Relaxed structures from a DFT study of the reaction H* → H(g) (desorption of a radical) at a surface In atom on otherwise clean InP(001)-2×4 with mixed dimers

They can include metastable forms and reference structures, such as a clean host or a free molecule. Learned potentials proposed many of the starting structures, and made any amorphous part.

A slab (H25In50P50, net moment 1 μB), relaxed in r2SCAN+rVV10 with the first 56 atoms held:
125
Lattice="16.6476 0 0 0 16.6476 0 0 0 25" pbc="T T F"
H 0.994 0 6
H 3.168 0 6
H 7.33 0 6
H 9.317 0 6
H 11.492 0 6
H 15.654 0 6
H 3.168 4.162 6
H 5.155 4.162 6
H 7.33 4.162 6
H 11.492 4.162 6
H 13.479 4.162 6
H 15.654 4.162 6
H 0.994 8.324 6
H 3.168 8.324 6
H 7.33 8.324 6
H 9.317 8.324 6
H 11.492 8.324 6
H 15.654 8.324 6
H 3.168 12.486 6
H 5.155 12.486 6
H 7.33 12.486 6
H 11.492 12.486 6
H 13.479 12.486 6
H 15.654 12.486 6
P 2.081 0 6.929
P 6.243 0 6.929
P 10.405 0 6.929
P 14.567 0 6.929
P 2.081 4.162 6.929
P 6.243 4.162 6.929
P 10.405 4.162 6.929
P 14.567 4.162 6.929
P 2.081 8.324 6.929
P 6.243 8.324 6.929
P 10.405 8.324 6.929
P 14.567 8.324 6.929
P 2.081 12.486 6.929
P 6.243 12.486 6.929
P 10.405 12.486 6.929
P 14.567 12.486 6.929
In 2.081 2.081 8.4
In 6.243 2.081 8.4
In 10.405 2.081 8.4
In 14.567 2.081 8.4
In 2.081 6.243 8.4
In 6.243 6.243 8.4
In 10.405 6.243 8.4
In 14.567 6.243 8.4
In 2.081 10.405 8.4
In 6.243 10.405 8.4
In 10.405 10.405 8.4
In 14.567 10.405 8.4
In 2.081 14.567 8.4
In 6.243 14.567 8.4
In 10.405 14.567 8.4
In 14.567 14.567 8.4
P 4.174 2.072 9.849
P 12.513 2.07 9.849
P 8.342 6.198 9.826
P 4.173 10.39 9.847
P 12.514 10.387 9.847
P 8.342 14.521 9.83
P 0.022 2.127 9.938
P 8.343 2.126 9.854
P 4.174 6.25 9.857
P 12.514 6.26 9.857
P 0.023 10.423 9.938
P 8.342 10.489 9.855
P 0.024 14.529 9.947
P 4.172 14.569 9.859
P 12.516 14.579 9.86
P 0.023 6.208 9.954
In 8.377 8.332 11.207
In 8.377 16.631 11.243
In 4.223 0.004 11.302
In 12.638 0.011 11.309
In 4.206 4.155 11.323
In 12.51 4.16 11.315
In 4.205 8.327 11.306
In 12.651 8.331 11.312
In 4.212 12.467 11.331
In 12.508 12.471 11.319
In 0.048 0.012 11.419
In 8.413 4.178 11.357
In 8.41 12.531 11.401
In 0.086 4.163 11.534
In 0.049 8.319 11.458
In 0.09 12.466 11.504
P 10.476 8.288 12.625
P 6.327 8.281 12.677
P 6.316 16.574 12.71
P 10.488 16.583 12.658
P 6.333 4.193 12.812
P 6.313 12.523 12.837
P 2.182 0.057 12.93
P 10.438 4.201 12.859
P 14.557 12.416 12.944
P 10.46 12.528 12.877
P 14.624 0.056 12.991
P 2.233 4.124 13.026
P 14.529 4.126 12.968
P 2.2 8.364 12.964
P 14.601 8.36 13.019
P 2.209 12.417 13.007
In 3.218 14.585 13.936
In 13.566 14.565 13.936
In 3.326 6.27 13.99
In 13.446 6.255 13.993
In 3.451 2.047 14.118
In 13.332 2.066 14.119
In 3.471 10.371 14.141
In 13.316 10.388 14.137
In 6.469 2.015 14.178
In 10.311 1.995 14.172
In 6.516 10.338 14.18
In 10.27 10.317 14.17
In 6.278 6.299 14.342
In 10.489 6.338 14.341
In 6.035 14.584 14.445
In 10.747 14.621 14.431
In 8.385 15.766 15.478
P 8.391 1.658 15.832
P 8.396 10.042 15.865
In 8.398 7.455 16.086
H 8.349 6.98 17.758

A slab (H25In50P50, net moment 1 μB), relaxed in r2SCAN+rVV10 with the first 56 atoms held:
125
Lattice="16.6476 0 0 0 16.6476 0 0 0 25" pbc="T T F"
H 0.994 0 6
H 3.168 0 6
H 7.33 0 6
H 9.317 0 6
H 11.492 0 6
H 15.654 0 6
H 3.168 4.162 6
H 5.155 4.162 6
H 7.33 4.162 6
H 11.492 4.162 6
H 13.479 4.162 6
H 15.654 4.162 6
H 0.994 8.324 6
H 3.168 8.324 6
H 7.33 8.324 6
H 9.317 8.324 6
H 11.492 8.324 6
H 15.654 8.324 6
H 3.168 12.486 6
H 5.155 12.486 6
H 7.33 12.486 6
H 11.492 12.486 6
H 13.479 12.486 6
H 15.654 12.486 6
P 2.081 0 6.929
P 6.243 0 6.929
P 10.405 0 6.929
P 14.567 0 6.929
P 2.081 4.162 6.929
P 6.243 4.162 6.929
P 10.405 4.162 6.929
P 14.567 4.162 6.929
P 2.081 8.324 6.929
P 6.243 8.324 6.929
P 10.405 8.324 6.929
P 14.567 8.324 6.929
P 2.081 12.486 6.929
P 6.243 12.486 6.929
P 10.405 12.486 6.929
P 14.567 12.486 6.929
In 2.081 2.081 8.4
In 6.243 2.081 8.4
In 10.405 2.081 8.4
In 14.567 2.081 8.4
In 2.081 6.243 8.4
In 6.243 6.243 8.4
In 10.405 6.243 8.4
In 14.567 6.243 8.4
In 2.081 10.405 8.4
In 6.243 10.405 8.4
In 10.405 10.405 8.4
In 14.567 10.405 8.4
In 2.081 14.567 8.4
In 6.243 14.567 8.4
In 10.405 14.567 8.4
In 14.567 14.567 8.4
P 4.172 2.075 9.847
P 12.514 2.073 9.847
P 8.342 6.196 9.832
P 8.342 14.52 9.831
P 0.023 2.121 9.929
P 8.343 2.142 9.865
P 0.024 6.202 9.947
P 4.172 6.245 9.853
P 12.514 6.251 9.853
P 0.023 10.429 9.928
P 4.172 10.387 9.854
P 12.515 10.384 9.853
P 8.343 10.465 9.869
P 0.023 14.533 9.943
P 4.171 14.58 9.856
P 12.516 14.587 9.857
In 8.378 8.312 11.244
In 8.376 16.637 11.239
In 4.221 0.014 11.303
In 12.64 0.018 11.309
In 4.205 4.153 11.334
In 12.512 4.155 11.326
In 4.222 8.315 11.306
In 12.641 8.317 11.311
In 4.216 12.48 11.315
In 12.5 12.482 11.308
In 0.049 0.013 11.417
In 8.41 4.194 11.394
In 0.049 8.325 11.425
In 8.41 12.519 11.39
In 0.089 4.15 11.522
In 0.088 12.469 11.484
P 6.32 8.217 12.706
P 10.487 8.224 12.653
P 6.315 16.58 12.709
P 10.489 16.586 12.657
P 6.313 4.218 12.829
P 6.314 12.55 12.824
P 2.178 0.061 12.93
P 10.457 4.222 12.873
P 2.183 8.316 12.936
P 14.562 12.442 12.933
P 10.454 12.552 12.87
P 14.627 0.058 12.99
P 2.217 4.129 13.015
P 14.548 4.126 12.954
P 14.621 8.317 12.996
P 2.201 12.447 12.993
In 3.224 14.607 13.948
In 13.56 14.585 13.947
In 3.333 6.245 14.03
In 13.454 6.226 14.027
In 3.36 10.35 14.033
In 13.417 10.366 14.045
In 3.437 2.067 14.114
In 13.345 2.082 14.116
In 6.307 10.343 14.115
In 10.46 10.32 14.108
In 6.461 2.032 14.166
In 10.319 2.011 14.159
In 6.039 14.602 14.448
In 10.743 14.639 14.437
In 6.223 6.273 14.481
In 10.565 6.312 14.471
P 8.382 9.702 15.493
In 8.385 15.79 15.477
P 8.391 1.677 15.818
In 8.389 7.098 16.109
H 8.395 7.002 17.836
